Relaxed surfaces of CaCuAs2O7 (P21/c)

Miller indices refer to the conventional cell with roughly a = 5.4 Å, b = 8.2 Å, c = 13.7 Å, beta = 111.6°. A slab's termination, or an adsorbate's site, needn't be the most stable one. Unless it was free, the lattice is the bulk crystal's, which may come from another functional.

A (011) slab (16 As, 8 Ca, 8 Cu and 56 O atoms), relaxed in r2SCAN:
88
Lattice="5.4328 0 0 -0.7243 15.1439 0 0 0 28.9045" pbc="T T F"
O 2.581 5.539 7.883
O 2.089 12.073 8.002
Cu 4.131 6.537 8.333
O 0.485 7.382 8.323
Ca 1.271 9.665 8.456
O -0.495 11.998 8.496
O 0.845 2.118 8.613
O 0.545 14.555 8.594
O -0.18 4.927 8.658
As 1.204 5.883 8.738
O 3.306 8.273 8.68
As 0.869 12.893 8.893
As 1.754 0.988 9.393
O 3.397 1.055 9.388
Cu 3.335 12.205 9.529
O -0.142 9.653 10.148
Ca 4.693 2.665 10.241
As 3.777 8.981 10.163
O 1.708 6.026 10.412
O 2.506 10.035 10.417
O 1.601 12.695 10.415
O 1.104 0.988 10.981
O 4.356 12.142 11.146
O 2.466 3.491 11.345
O 3.853 7.739 11.366
As 1.526 4.843 11.705
O -0.077 4.434 11.865
Ca 0.87 10.86 12.035
O 3.673 14.522 12.155
Cu 1.919 1.846 12.472
As 3.756 12.843 12.536
O 4.238 1.937 12.628
O 2.204 5.639 13.012
As 3.705 8.265 13.069
O 4.418 9.799 13.069
O 2.286 12.353 13.12
O 2.032 8.443 13.274
As 4.795 0.567 13.382
O 1.041 0.45 13.624
O -0.487 12.492 13.697
Ca 4.112 4.326 13.919
O 4.505 7.087 13.899
O 2.17 2.813 14.183
Cu 1.239 6.919 14.17
Cu 4.194 10.944 14.734
O 3.263 15.05 14.721
O 0.927 10.776 15.006
Ca 1.321 13.536 14.985
O 0.487 5.371 15.208
O 5.116 2.269 15.281
As 1.362 2.152 15.522
O 3.401 9.42 15.63
O 3.146 5.509 15.784
O 1.015 8.064 15.836
As 1.728 9.597 15.836
O 3.229 12.224 15.893
O 1.919 0.782 16.277
Cu 4.238 0.873 16.432
As 1.676 5.02 16.368
O 1.76 3.341 16.75
Ca 4.563 7.003 16.87
O 0.077 13.429 17.04
As 3.907 13.02 17.2
O 1.58 10.124 17.538
O 2.967 14.372 17.559
O 1.076 5.721 17.759
O 5.053 1.731 17.924
O 3.832 5.168 18.49
O 2.927 7.828 18.488
O 3.724 11.837 18.493
Ca 1.464 0.054 18.663
As 1.655 8.882 18.741
O 0.142 8.21 18.757
Cu 2.097 5.658 19.375
O 2.76 1.664 19.517
As 4.403 1.731 19.512
As 4.564 4.969 20.011
O 2.126 9.59 20.225
As 4.228 11.979 20.166
O 0.18 12.935 20.247
O 5.312 0.601 20.292
O 4.888 3.308 20.31
O 0.495 5.864 20.409
Ca 4.161 8.198 20.448
O -0.485 10.481 20.581
Cu 1.301 11.326 20.571
O 3.344 5.789 20.903
O 2.851 12.324 21.021

A (12-1) slab (32 As, 16 Ca, 16 Cu and 112 O atoms), relaxed in r2SCAN with the first 88 atoms held:
176
Lattice="12.7371 0 0 0.6179 13.6127 0 0 0 30.1652" pbc="T T F"
O 9.762 10.453 11.878
O 9.241 13.228 11.909
O 5.414 2.856 11.996
O 12.061 8.623 11.96
As 6.616 1.663 12.05
O 8.126 2.28 12.311
O 12.246 12.841 12.292
O 2.409 2.592 12.472
As 0.834 9.04 12.483
As 9.28 11.783 12.748
O 3.721 0.239 12.799
O 10.244 3.617 12.832
As 11.216 4.989 12.758
O 7.309 7.438 12.825
Ca 10.249 1.201 12.89
O 3.239 6.135 13.085
Cu 1.862 0.895 13.216
O 12.835 4.516 13.178
Ca 9.938 8.357 13.155
O 1.095 10.555 13.203
O 7.661 11.506 13.317
Cu 8.385 4.196 13.351
Cu 5.588 8.126 13.537
O 6.312 0.815 13.571
O 0.141 1.767 13.686
Ca 4.035 3.965 13.734
O 1.138 7.805 13.711
Cu 12.111 11.426 13.673
O 10.734 6.187 13.804
Ca 3.724 11.12 13.999
As 4.693 0.538 14.14
O 6.664 4.883 14.063
As 2.757 7.332 14.131
O 3.729 8.705 14.056
O 10.252 12.082 14.09
As 0.402 3.281 14.406
O 11.563 9.729 14.417
O 5.847 10.041 14.578
O 2.345 13.093 14.597
As 7.357 10.658 14.838
O 1.912 3.699 14.929
O 8.559 9.466 14.893
O 4.211 1.869 15.011
O 5.349 12.706 14.979
O 9.453 1.162 15.155
O 8.933 3.938 15.186
O 12.37 12.945 15.236
As 6.925 5.986 15.327
O 5.723 7.178 15.273
O 11.937 3.551 15.568
O 8.435 6.602 15.588
O 2.718 6.914 15.749
As 1.143 13.363 15.76
As 8.971 2.493 16.025
As 11.525 9.312 16.035
O 4.029 4.561 16.075
O 10.553 7.939 16.109
O 7.618 11.76 16.102
Ca 10.558 5.523 16.167
O 3.548 10.457 16.361
Ca 10.247 12.679 16.432
O 0.786 1.264 16.48
Cu 2.17 5.218 16.493
O 0.406 8.839 16.455
O 7.352 2.216 16.594
Cu 8.694 8.518 16.628
O 6.62 5.137 16.848
Cu 5.897 12.448 16.814
Cu 11.802 2.136 16.949
O 0.45 6.089 16.962
Ca 4.344 8.287 17.01
O 1.447 12.127 16.987
O 11.043 10.509 17.08
Ca 3.415 1.83 17.275
O 6.973 9.206 17.34
O 4.038 13.027 17.333
O 9.943 2.792 17.367
As 5.002 4.861 17.417
As 3.066 11.654 17.407
O 11.254 0.439 17.693
As 0.711 7.603 17.682
O 5.538 0.751 17.854
O 2.036 3.803 17.873
As 7.048 1.368 18.115
O 8.25 0.175 18.169
O 2.221 8.021 18.206
O 5.04 3.416 18.256
O 4.52 6.191 18.287
O 6.58 10.236 7.275
O 10.812 1.82 8.072
O 12.572 5.025 8.365
As 6.525 11.228 8.54
O 2.675 5.682 8.727
O 9.783 8.719 8.663
O 9.565 5.861 8.772
O 5.312 12.319 8.834
O 8.07 11.917 8.896
Ca 10.777 3.952 9.154
As 1.177 5.278 9.276
As 10.751 0.848 9.393
O 10.316 13.108 9.355
As 9.389 7.334 9.466
Ca 9.955 10.76 9.465
O 3.833 9.562 9.592
O 12.312 0.057 9.655
O 3.307 1.89 9.904
O 7.708 7.519 10.008
O 6.484 10.231 10.116
Cu 2.206 10.255 10.101
Cu 8.532 13.351 10.087
O 1.244 3.728 10.208
O 0.571 11.11 10.321
O 0.949 6.514 10.47
Ca 4.456 13.414 10.524
O 10.512 1.849 10.707
O 5.593 6.237 10.732
Ca 3.364 6.886 10.65
O 6.32 0.608 10.761
As 4.963 9.937 10.825
As 2.714 3.074 10.864
Cu 11.929 6.991 10.885
O 10.067 7.438 11.041
As 0.631 12.67 11.018
Cu 5.629 4.438 11.11
O 3.695 4.46 11.097
O 11.372 5.192 11.094
As 7.124 6.617 11.355
O 2.069 8.828 11.361
O 2.17 13.139 11.409
O 7.698 5.008 11.517
O 5.088 8.524 11.725
O 4.405 11.231 11.725
O 9.876 5.412 18.44
O 9.194 8.119 18.44
O 6.584 11.636 18.648
O 12.112 3.505 18.756
O 12.213 7.816 18.805
As 7.157 10.027 18.811
As 0.913 3.973 19.147
O 4.215 9.205 19.124
O 2.91 11.451 19.072
Cu 8.653 12.206 19.055
O 10.586 12.184 19.068
As 9.319 6.707 19.34
Cu 2.353 9.653 19.28
As 11.568 13.57 19.301
O 7.344 2.423 19.405
O 8.689 10.407 19.434
O 3.152 1.182 19.458
Ca 10.918 9.757 19.515
Ca 9.826 3.23 19.641
O 0.596 10.13 19.695
O 0.974 5.534 19.845
O 7.798 6.413 20.049
O 13.037 12.916 19.957
Cu 5.75 3.292 20.078
Cu 12.076 6.389 20.065
O 6.573 9.125 20.157
O 10.357 1.141 20.261
O 1.352 2.974 20.511
O 10.449 7.082 20.573
Ca 4.326 5.884 20.7
As 4.893 9.31 20.699
As 2.912 2.183 20.772
O 3.966 3.536 20.81
As 13.105 11.365 20.89
Ca 3.505 12.692 21.012
O 8.97 4.325 21.331
O 6.212 4.726 21.269
O 4.717 10.783 21.393
O 11.607 10.962 21.438
O 4.499 7.925 21.502
As 7.757 5.416 21.626
O 1.71 11.619 21.8
O 2.851 1.211 22.093
O 7.701 6.408 22.89

A (10-2) slab (24 As, 12 Ca, 12 Cu and 84 O atoms), relaxed in r2SCAN:
132
Lattice="8.2236 0 0 0 14.1287 0 0 0 30.6309" pbc="T T F"
O 5.533 4.941 7.655
O 6.802 12.005 7.655
Ca 5.849 2.705 8.019
Ca 6.486 9.77 8.019
O 6.768 0.642 8.356
O 5.567 7.706 8.356
As 5.776 6.123 8.79
As 6.56 13.188 8.79
O 3.977 2.39 9.137
O 0.135 9.455 9.137
O 7.46 6.106 9.297
O 4.876 13.171 9.298
O 7.46 3.337 9.436
O 1.563 4.912 9.356
O 4.876 10.402 9.436
O 2.549 11.977 9.356
As 0.037 4.72 9.994
As 4.075 11.785 9.995
Cu 3.136 5.344 10.174
Cu 0.976 12.408 10.174
O 4.983 5.697 10.258
O 7.353 12.761 10.259
O 3.277 8.639 10.65
O 0.836 1.575 10.65
As 3.967 2.466 10.784
As 0.145 9.531 10.784
Cu 7.233 1.979 10.92
Cu 5.103 9.044 10.92
O 5.531 2.746 11.369
O 6.805 9.812 11.37
O 3.365 0.992 11.5
O 3.06 3.703 11.46
O 0.747 8.056 11.5
O 1.052 10.767 11.46
O 8.073 4.766 11.651
O 4.262 11.83 11.651
As 1.649 0.856 11.922
O 2.663 6.263 11.923
As 2.463 7.921 11.921
O 1.449 13.327 11.923
O 6.955 0.68 12.408
O 5.381 7.745 12.408
Ca 5.736 4.924 12.522
Ca 6.599 11.99 12.523
Ca 1.611 4.441 13.204
Ca 2.501 11.506 13.204
O 1.342 1.713 13.359
O 2.77 8.778 13.359
As 6.606 1.518 13.834
O 6.774 3.163 13.828
As 5.73 8.583 13.834
O 5.562 10.228 13.829
O 3.89 4.715 14.084
O 0.222 11.78 14.085
O 4.882 1.323 14.18
O 7.454 8.387 14.18
O 7.15 5.648 14.311
O 1.381 6.69 14.255
O 5.185 12.713 14.312
O 2.731 13.754 14.256
Cu 1.133 0.503 14.902
As 8.078 6.926 14.894
Cu 2.979 7.568 14.902
As 4.257 13.99 14.894
O 7.39 0.776 15.137
O 4.945 7.841 15.137
O 0.833 3.959 15.494
O 3.279 11.023 15.494
Cu 7.091 4.232 15.729
As 3.967 4.873 15.737
Cu 5.244 11.296 15.729
As 0.145 11.938 15.737
O 3.038 6.151 16.319
O 1.073 13.216 16.32
O 5.492 5.11 16.375
O 6.843 12.174 16.376
O 4.334 0.02 16.546
O 3.342 3.413 16.451
O 8.001 7.083 16.546
O 0.77 10.477 16.451
O 1.45 1.572 16.802
As 1.618 3.217 16.797
O 2.661 8.635 16.802
As 2.494 10.281 16.797
O 6.882 3.022 17.272
O 5.454 10.085 17.272
Ca 6.613 0.294 17.427
Ca 5.722 7.358 17.426
Ca 1.624 6.874 18.108
Ca 2.487 13.94 18.109
O 1.269 4.055 18.223
O 2.843 11.118 18.223
As 6.575 3.879 18.709
O 6.774 5.537 18.708
As 5.761 10.943 18.709
O 5.561 12.601 18.708
O 3.961 7.034 18.979
O 0.15 14.098 18.98
O 4.859 3.743 19.131
O 7.476 10.808 19.131
O 5.163 1.032 19.171
O 7.171 8.097 19.171
O 2.693 1.989 19.262
O 1.419 9.052 19.261
Cu 0.991 2.757 19.711
Cu 3.121 9.82 19.711
As 4.257 2.269 19.847
As 8.079 9.333 19.847
O 7.388 3.16 19.981
O 4.947 10.224 19.981
O 0.871 6.102 20.372
O 3.241 13.167 20.373
Cu 7.248 6.455 20.457
Cu 5.087 13.52 20.456
As 8.187 0.015 20.637
As 4.149 7.078 20.636
O 0.764 1.398 21.195
O 3.348 8.462 21.194
O 3.348 5.693 21.333
O 5.674 6.886 21.275
O 0.763 12.758 21.334
O 6.661 13.951 21.275
O 4.247 2.345 21.494
O 8.089 9.409 21.494
As 1.664 5.676 21.841
As 2.448 12.74 21.841
O 1.455 4.093 22.275
O 2.656 11.158 22.275
Ca 2.375 2.03 22.612
Ca 1.737 9.094 22.612
O 1.422 6.858 22.976
O 2.691 13.923 22.976

A (100) slab (24 As, 12 Ca, 12 Cu and 84 O atoms), relaxed in r2SCAN:
132
Lattice="8.2236 0 0 0 13.5602 0 0 0 30.1502" pbc="T T F"
O 2.556 3.191 7.828
O 1.555 9.97 7.829
Ca 1.581 1.183 7.885
Ca 2.531 7.963 7.885
O 3.65 0.442 8.154
O 0.462 7.221 8.154
O 3.25 5.781 8.564
O 0.862 12.561 8.564
O 7.463 1.058 8.915
O 4.872 7.838 8.916
As 2.486 4.323 9.018
As 1.626 11.103 9.018
O 0.753 4.686 9.077
Cu 5.129 5.905 9.123
O 3.358 11.467 9.076
Cu 7.206 12.686 9.123
O 5.344 4.017 9.291
O 6.991 10.797 9.291
As 0.171 6.283 9.476
As 3.94 13.064 9.476
O 1.426 1.887 10.041
O 6.811 6.141 10.004
O 2.686 8.667 10.041
O 5.524 12.921 10.004
As 8.052 1.565 10.424
As 4.283 8.345 10.424
O 2.908 4.004 10.637
O 1.204 10.784 10.637
O 7.427 3.097 10.891
As 5.715 3.53 10.853
O 0.979 6.766 10.884
O 4.908 9.878 10.891
As 6.621 10.311 10.853
O 3.133 13.546 10.884
Cu 3.072 2.036 10.962
Cu 1.04 8.816 10.962
O 4.98 2.056 11.244
O 7.356 8.836 11.244
O 7.872 0.461 11.651
O 4.463 7.242 11.652
O 5.644 4.624 12.092
O 6.691 11.404 12.092
Ca 6.735 6.765 12.425
Ca 5.6 13.545 12.425
Ca 2.546 6.027 12.589
Ca 1.566 12.807 12.589
O 2.686 1.381 12.995
O 1.425 8.161 12.995
O 0.3 5.494 13.371
O 3.812 12.274 13.371
O 3.288 3.982 13.803
O 0.824 10.763 13.803
O 0.798 2.889 14.084
Cu 5.246 4.002 14.143
O 3.313 9.669 14.084
Cu 7.089 10.783 14.143
As 2.523 2.518 14.186
O 5.187 6.018 14.172
As 1.588 9.298 14.186
O 7.149 12.798 14.172
O 5.366 2.031 14.357
O 6.969 8.811 14.357
As 0.181 4.42 14.633
As 3.93 11.2 14.633
O 2.748 6.775 14.945
O 1.364 13.555 14.946
O 6.86 4.134 15.205
O 5.475 10.914 15.205
As 4.293 6.488 15.518
As 8.042 13.268 15.518
O 2.857 2.097 15.793
O 1.254 8.877 15.793
Cu 2.977 0.126 16.007
As 5.7 1.61 15.965
O 1.075 4.89 15.978
Cu 1.135 6.906 16.007
As 6.635 8.39 15.964
O 3.037 11.671 15.978
O 7.425 1.239 16.067
O 4.91 8.019 16.066
O 4.936 0.146 16.347
O 7.4 6.926 16.347
O 4.411 5.414 16.78
O 7.924 12.194 16.78
O 5.537 2.748 17.155
O 6.798 9.527 17.155
Ca 6.658 4.881 17.561
Ca 5.677 11.661 17.561
Ca 2.623 4.143 17.725
Ca 1.488 10.924 17.725
O 1.532 6.284 18.058
O 2.579 13.064 18.058
O 0.351 3.667 18.499
O 3.76 10.447 18.498
O 3.244 2.072 18.906
O 0.868 8.852 18.906
Cu 5.152 2.092 19.188
Cu 7.184 8.872 19.188
As 2.509 0.598 19.297
O 0.796 1.031 19.259
O 5.091 4.142 19.266
As 1.603 7.378 19.297
O 3.316 7.811 19.259
O 7.245 10.922 19.266
O 5.316 0.125 19.513
O 7.019 6.905 19.513
As 0.171 2.564 19.726
As 3.941 9.344 19.726
O 6.798 2.242 20.11
O 2.7 4.767 20.146
O 5.538 9.022 20.109
O 1.412 11.548 20.146
As 4.283 4.625 20.674
As 8.052 11.405 20.674
O 2.879 0.111 20.859
O 1.232 6.891 20.859
Cu 1.017 5.003 21.028
Cu 3.095 11.783 21.028
O 4.865 6.222 21.074
As 6.598 6.586 21.132
O 7.47 13.002 21.073
As 5.738 13.366 21.132
O 0.76 3.07 21.235
O 3.352 9.851 21.234
O 7.362 5.127 21.586
O 4.974 11.907 21.586
O 4.573 3.686 21.996
O 7.762 10.467 21.996
O 5.667 0.938 22.322
Ca 6.643 2.945 22.265
O 6.668 7.718 22.321
Ca 5.693 9.726 22.265

A (120) slab (32 As, 16 Ca, 16 Cu and 112 O atoms, net moment 0.2 μB), relaxed in r2SCAN with the first 90 atoms held:
176
Lattice="13.5602 0 0 -3.7728 13.094 0 0 0 30.1181" pbc="T T F"
O 2.896 8.65 11.845
O 1.232 11.173 11.874
As -0.3 10.368 12.021
O 6.92 11.413 11.989
O 9.513 12.442 12.05
Cu 5.881 1.944 12.143
O 7.895 2.01 12.114
Ca 4.883 12.812 12.199
As 8.367 3.619 12.271
Ca 6.026 6.385 12.296
O 3.913 2.01 12.392
O 1.395 6.609 12.626
As 9.3 8.21 12.55
O -1.377 11.418 12.727
O -0.007 8.951 12.859
O 12.802 2.59 13.009
O 9.899 3.645 13.089
O 7.29 4.531 13.148
O 4.9 9.949 13.237
O 2.027 3.808 13.3
As 2.52 7.645 13.25
O 8.882 9.677 13.295
Cu 6.914 9.934 13.308
Cu 12.661 0.759 13.611
O 10.693 1.017 13.623
O 3.988 6.885 13.618
O 1.114 0.745 13.681
As 3.495 3.048 13.668
O -1.275 6.163 13.77
O 9.676 7.049 13.829
O 6.773 8.104 13.909
O 6.022 1.742 14.059
O 3.619 12.37 14.191
O 4.62 4.085 14.293
As 10.275 2.483 14.368
O 2.102 8.683 14.526
Ca -0.011 4.309 14.623
As 11.208 7.075 14.647
Ca -2.641 10.976 14.719
O -1.88 8.684 14.804
Cu 0.134 8.75 14.775
As 6.315 0.326 14.897
O 6.289 11.345 14.869
O 8.882 12.374 14.929
O 1.009 12.615 15.045
O 3.119 2.044 15.073
As 1.586 1.238 15.221
O 8.807 2.284 15.189
O 11.4 3.313 15.249
Cu 3.994 5.908 15.343
O 6.008 5.975 15.314
Ca 6.769 3.683 15.399
As 6.48 7.583 15.471
Ca 4.139 10.349 15.495
O 2.026 5.975 15.592
O -0.491 10.573 15.825
As 7.414 12.175 15.75
O 0.51 2.288 15.927
O -1.894 12.916 16.059
O 10.916 6.554 16.209
O 8.013 7.609 16.289
O 5.403 8.495 16.348
O 6.787 0.819 16.437
As 0.633 11.61 16.45
O 10.768 0.547 16.495
Cu 8.8 0.805 16.508
O 0.14 7.773 16.5
Cu 10.774 4.724 16.81
O 8.806 4.982 16.823
O 2.102 10.85 16.818
O -0.772 4.71 16.881
As 1.608 7.013 16.868
O 10.399 10.128 16.97
O 7.79 11.013 17.029
O 4.887 12.068 17.109
O 4.135 5.707 17.259
O 5.505 3.241 17.391
O 2.733 8.049 17.492
As 8.389 6.448 17.568
O 0.216 12.648 17.726
Ca -1.897 8.273 17.822
As 9.322 11.04 17.847
Ca 12.806 1.846 17.919
O 9.794 12.648 18.004
Cu -1.752 12.714 17.975
O 8.175 2.216 18.068
O 10.768 3.245 18.129
As 4.428 4.291 18.097
O 2.896 3.485 18.245
O 1.232 6.008 18.273
O 10.281 0.913 7.737
O 6.571 7.011 7.786
O 7.445 4.262 7.945
O 10.496 4.476 8.393
As 6.536 5.506 8.504
O 5.762 11.358 8.622
Ca 9.057 2.786 8.696
O 4.863 4.993 8.714
As 6.375 12.932 8.97
Cu 3.942 11.38 9.09
O 2.119 11.499 9.141
O -0.714 5.885 9.373
Ca 7.074 8.47 9.445
As 11.508 4.951 9.6
O 7.972 12.646 9.713
O 2.77 3.7 10.043
O 9.182 0.564 10.128
O 6.966 6.016 10.122
As 4.378 4.137 10.188
O -0.038 12.907 10.211
O 11.799 3.375 10.436
O 8.934 10.236 10.376
O 5.652 3.106 10.522
O -0.92 9.88 10.502
As 1.471 12.311 10.489
Cu 8.823 5.886 10.568
Cu -2.768 9.948 10.613
O 0.58 1.932 10.682
O 8.741 4.019 10.682
O 10.674 5.917 10.784
O 4.151 10.908 10.907
O 5.483 8.427 10.994
As 8.357 11.694 11.127
O 6.401 0.182 11.179
As -0.337 3.066 11.42
O 4.144 5.338 11.396
Cu 2.165 4.964 11.51
Ca -0.72 6.892 11.542
O 8.19 7.549 11.503
Ca 2.096 0.559 11.58
O 0.251 4.644 11.615
As 4.404 9.474 11.712
O 10.792 8.45 11.801
O 6.896 6.208 18.317
As -0.276 5.185 18.406
Ca 5.805 1.005 18.538
O 3.878 10.014 18.503
O 9.499 7.109 18.615
Ca 4.848 7.767 18.576
Cu 1.963 9.694 18.609
O -0.016 9.32 18.722
As 4.466 11.592 18.698
O 1.5 1.382 18.94
As 9.331 2.964 18.992
O -1.355 6.232 19.124
O -0.022 3.75 19.211
O 7.014 8.742 19.334
O 8.947 10.64 19.437
O 3.548 12.726 19.436
Cu 6.896 4.71 19.505
Cu 8.865 8.773 19.55
As 2.658 2.347 19.63
O 5.048 4.779 19.616
O -1.524 11.552 19.596
O 8.754 4.422 19.742
O 5.889 11.283 19.682
O 4.166 1.751 19.907
As -0.25 10.521 19.93
O 12.279 1 19.99
O 10.723 8.642 19.997
O 1.358 10.958 20.075
O 9.717 2.012 20.405
As 6.18 9.707 20.519
Ca 10.615 6.189 20.673
O 4.843 8.773 20.745
O 2.01 3.159 20.977
Cu 0.186 3.278 21.028
As 11.313 1.726 21.148
O -0.735 9.666 21.404
Ca 8.631 11.872 21.422
O 11.927 3.301 21.496
As -2.408 9.152 21.614
O 7.192 10.183 21.725
O 10.243 10.396 22.173
O 11.117 7.647 22.332
O 11.18 0.651 22.382

A (001) slab (8 As, 4 Ca, 4 Cu and 28 O atoms), relaxed in r2SCAN:
44
Lattice="5.4328 0 0 0 8.2236 0 0 0 27.3184" pbc="T T F"
O 0.523 7.004 7.694
O 3.221 7.483 7.703
Ca 4.3 5.657 8.214
As 1.754 7.922 8.307
O 1.501 1.354 8.432
O 4.214 2.933 9.04
Cu 2.226 2.876 9.27
O 2.29 4.837 9.256
O 1.792 7.419 10.056
O 5.25 5.395 10.31
As 1.479 5.763 10.438
As 4.822 2.597 10.566
O 4.491 0.878 10.809
O 1.033 2.808 10.833
O 3.945 3.348 11.814
O 2.128 5.555 11.944
Cu 4.318 5.286 12.046
As 4.506 0.253 12.448
O 5.199 6.954 12.431
O 2.955 0.337 13.038
Ca 2.07 2.635 13.289
O 0.136 1.183 13.361
O 3.661 5.294 13.945
Ca 1.727 6.747 14.019
O 0.842 4.449 14.267
O 4.03 2.842 14.875
As 4.724 4.364 14.858
Cu 4.912 1.174 15.26
O 1.669 1.442 15.362
O 5.285 7.459 15.492
O 4.739 4.989 16.497
O 2.764 6.919 16.472
As 4.407 6.708 16.74
As 2.318 1.651 16.868
O 3.98 1.283 16.996
O 2.004 3.306 17.249
Cu 1.571 6.987 18.036
O 1.507 0.725 18.05
O 5.016 7.045 18.265
O 2.297 5.466 18.873
As 2.043 3.811 18.998
Ca 4.93 1.546 19.092
O 3.274 2.893 19.611
O 0.576 3.372 19.603

A (110) slab (24 As, 12 Ca, 12 Cu and 84 O atoms), relaxed in r2SCAN with the first 64 atoms held:
132
Lattice="9.8561 0 0 2.5953 13.3095 0 0 0 29.6702" pbc="T T F"
O 4.89 1.488 11.821
O 7.618 7.351 11.817
Ca 4.625 7.917 11.784
O 9.903 8.813 11.841
O 8.651 11.206 11.782
Cu 8.039 9.32 11.879
As 11.945 12.934 12.197
Cu 2.014 5.599 12.467
O 2.329 7.589 12.462
O 8.673 4.294 12.615
O 1.657 3.663 12.725
O 8 0.368 12.877
Cu 8.315 2.359 12.872
As 10.836 8.333 13.142
O 2.712 0.607 13.523
O 5.439 6.47 13.518
Cu 4.885 11.947 13.461
O 3.021 12.454 13.498
Ca 5.704 0.041 13.555
O 4.274 10.061 13.558
O 7.119 8.863 13.818
O 11.371 9.79 13.923
Ca 7.834 6.533 14.08
O 9.781 2.079 14.176
O 2.85 5.58 14.209
O 6.682 11.59 14.216
As 1.029 3.36 14.272
O 10.07 7.385 14.272
O 4.99 3.899 14.404
O 6.847 2.008 14.466
As 4.49 5.558 14.532
As 3.078 9.868 14.746
As 6.852 10.061 14.924
As 2.845 1.062 15.138
O 10.344 4.612 15.204
O 2.344 2.72 15.266
As 6.305 3.26 15.398
O 9.716 12.544 15.398
O 4.485 1.04 15.461
O 7.41 4.54 15.494
O 3.248 8.339 15.454
Ca 9.357 0.086 15.59
O 8.415 10.139 15.747
O 2.811 11.066 15.852
O 4.623 6.013 16.148
Ca 1.63 6.579 16.115
O 5.656 9.868 16.113
O 1.895 0.15 16.152
O 6.909 7.475 16.172
Cu 5.045 7.982 16.21
As 8.95 11.596 16.528
Cu 8.876 4.261 16.798
O 9.19 6.251 16.793
O 5.678 2.956 16.946
O 8.518 2.325 17.056
Cu 5.321 1.021 17.203
O 7.601 12.34 17.208
As 7.841 6.995 17.473
O 2.445 5.132 17.849
Cu 11.747 10.609 17.792
O 9.883 11.116 17.829
O 11.135 8.723 17.889
Ca 5.305 12.012 17.886
O 12.168 12.578 17.854
O 4.949 8.59 7.764
O 2.325 9.651 7.847
Cu 4.906 6.847 8.317
O 4.295 5.107 8.4
As 3.738 9.419 8.632
O 7.025 11.754 9.143
O 5.86 1.772 9.174
O 8.647 7.654 9.199
O 4.474 10.949 9.181
Cu 7.978 13.281 9.303
O 9.918 10.248 9.439
Ca 8.609 1.513 9.543
Ca 10.841 8.243 9.657
O 5.938 6.918 9.889
O 9.751 12.951 9.937
O 3.086 3.128 9.95
As 3.925 4.557 9.95
O 3.35 8.568 10.041
O 8.008 5.17 10.103
O 9.856 3.24 10.2
As 7.596 6.875 10.183
As 5.847 11.212 10.244
As 9.85 11.37 10.602
O 5.467 4.06 10.72
As 5.809 2.391 10.769
O 3.483 5.778 10.979
O 6.223 9.764 11.034
O 0.219 0.602 11.055
As 9.346 4.562 11.064
O 10.452 5.833 11.137
O 7.431 2.388 11.193
O 5.402 12.437 11.288
Ca 2.383 1.607 11.438
O 11.432 11.47 11.401
Ca 4.951 5.013 18.232
O 8.354 8.459 18.27
O 4.528 7.492 18.382
O 6.738 0.787 18.533
O 9.76 4.232 18.477
As 7.845 2.058 18.607
O 7.116 6.018 18.615
O 3.707 10.165 18.636
O 3.851 0.842 18.692
O 1.868 2.559 18.95
As 1.526 4.229 18.901
As 9.936 8.559 19.068
As 4.083 8.717 19.426
O 7.335 3.38 19.471
As 12.19 13.055 19.487
O 9.182 1.45 19.567
O 6.58 11.361 19.629
As 3.409 2.063 19.72
O 4.248 3.492 19.72
O 10.035 6.978 19.733
O 3.992 13.011 19.781
Ca 8.946 11.686 20.013
Ca 8.582 5.107 20.128
O 9.868 9.681 20.231
Cu 1.952 6.648 20.367
O 1.475 4.848 20.496
O 2.905 8.176 20.527
O 5.456 8.98 20.49
O 11.139 12.275 20.471
As 6.192 10.51 21.038
O 3.039 1.513 21.27
Cu 5.024 13.082 21.353
O 7.605 10.278 21.823
O 4.981 11.339 21.906
